Relaxed crystal structures

Ru2ZnB (P-6m2), relaxed in r2SCAN:
{"group": "P-6m2", "cell": {"a": 2.8, "c": 7.029}, "sites": [["B", "1a", 0, 0, 0], ["Zn", "1b", 0, 0, 0.5], ["Ru", "2h", "1/3", "2/3", 0.2013]]}

LiRu9Pd2 (P-6m2), relaxed in r2SCAN:
{"group": "P-6m2", "cell": {"a": 2.713, "c": 25.708}, "sites": [["Li", "1a", 0, 0, 0], ["Pd", "2h", "1/3", "2/3", 0.083], ["Ru", "2g", 0, 0, 0.1715], ["Ru", "2h", "1/3", "2/3", 0.2512], ["Ru", "2g", 0, 0, 0.334], ["Ru", "2h", "1/3", "2/3", 0.4178], ["Ru", "1b", 0, 0, 0.5]]}

Li2Ru12Rh3Pd3 (P-6m2), relaxed in r2SCAN:
{"group": "P-6m2", "cell": {"a": 2.71, "c": 42.803}, "sites": [["Pd", "1a", 0, 0, 0], ["Li", "2h", "1/3", "2/3", 0.0494], ["Pd", "2g", 0, 0, 0.0982], ["Rh", "2h", "1/3", "2/3", 0.1522], ["Ru", "2i", "2/3", "1/3", 0.2017], ["Ru", "2h", "1/3", "2/3", 0.2507], ["Ru", "2i", "2/3", "1/3", 0.3003], ["Ru", "2h", "1/3", "2/3", 0.3506], ["Ru", "2i", "2/3", "1/3", 0.4001], ["Ru", "2h", "1/3", "2/3", 0.449], ["Rh", "1f", "2/3", "1/3", 0.5]]}

LiRu4RhPd2 (P-3m1), relaxed in r2SCAN:
{"group": "P-3m1", "cell": {"a": 2.713, "c": 34.501}, "sites": [["Pd", "2d", "1/3", "2/3", 0.0348], ["Li", "2c", 0, 0, 0.0949], ["Pd", "2d", "1/3", "2/3", 0.1569], ["Rh", "2d", "2/3", "1/3", 0.2237], ["Ru", "2d", "1/3", "2/3", 0.2848], ["Ru", "2d", "2/3", "1/3", 0.3456], ["Ru", "2d", "1/3", "2/3", 0.4075], ["Ru", "2d", "2/3", "1/3", 0.4694]]}

LiRu7Rh4 (P-6m2), relaxed in r2SCAN:
{"group": "P-6m2", "cell": {"a": 2.697, "c": 25.798}, "sites": [["Li", "1a", 0, 0, 0], ["Rh", "2h", "1/3", "2/3", 0.0839], ["Rh", "2g", 0, 0, 0.1694], ["Ru", "2i", "2/3", "1/3", 0.2528], ["Ru", "2g", 0, 0, 0.3343], ["Ru", "2i", "2/3", "1/3", 0.4172], ["Ru", "1b", 0, 0, 0.5]]}

LiRu7Rh4 (P-6m2), no spin, relaxed in r2SCAN:
{"group": "P-6m2", "cell": {"a": 2.697, "c": 25.816}, "sites": [["Li", "1a", 0, 0, 0], ["Rh", "2h", "1/3", "2/3", 0.0841], ["Rh", "2i", "2/3", "1/3", 0.1697], ["Ru", "2g", 0, 0, 0.2528], ["Ru", "2i", "2/3", "1/3", 0.3344], ["Ru", "2g", 0, 0, 0.4173], ["Ru", "1f", "2/3", "1/3", 0.5]]}

LiRu7Rh4 (P-6m2), relaxed in PBEsol:
{"group": "P-6m2", "cell": {"a": 2.687, "c": 25.7}, "sites": [["Li", "1a", 0, 0, 0], ["Rh", "2h", "1/3", "2/3", 0.0855], ["Ru", "2g", 0, 0, 0.1685], ["Ru", "2h", "1/3", "2/3", 0.2483], ["Rh", "2g", 0, 0, 0.3333], ["Ru", "2i", "2/3", "1/3", 0.419], ["Ru", "1b", 0, 0, 0.5]]}

LiRu7Rh4 (P3m1), relaxed in PBEsol:
{"group": "P3m1", "cell": {"a": 2.689, "c": 25.64}, "sites": [["Li", "1a", 0, 0, 0], ["Rh", "1b", "1/3", "2/3", 0.0856], ["Ru", "1a", 0, 0, 0.1686], ["Ru", "1b", "1/3", "2/3", 0.2488], ["Rh", "1a", 0, 0, 0.3337], ["Ru", "1b", "1/3", "2/3", 0.4185], ["Ru", "1a", 0, 0, 0.499], ["Rh", "1b", "1/3", "2/3", 0.5832], ["Ru", "1a", 0, 0, 0.6681], ["Ru", "1b", "1/3", "2/3", 0.7501], ["Ru", "1a", 0, 0, 0.8313], ["Rh", "1b", "1/3", "2/3", 0.9145]]}

LiRu7Rh4 (P3m1), relaxed in r2SCAN:
{"group": "P3m1", "cell": {"a": 2.701, "c": 25.771}, "sites": [["Li", "1a", 0, 0, 0], ["Rh", "1b", "1/3", "2/3", 0.0853], ["Ru", "1a", 0, 0, 0.1684], ["Ru", "1b", "1/3", "2/3", 0.2483], ["Rh", "1a", 0, 0, 0.3333], ["Ru", "1b", "1/3", "2/3", 0.4181], ["Ru", "1a", 0, 0, 0.4981], ["Rh", "1b", "1/3", "2/3", 0.5831], ["Ru", "1c", "2/3", "1/3", 0.669], ["Ru", "1b", "1/3", "2/3", 0.7504], ["Ru", "1c", "2/3", "1/3", 0.8312], ["Rh", "1b", "1/3", "2/3", 0.9147]]}
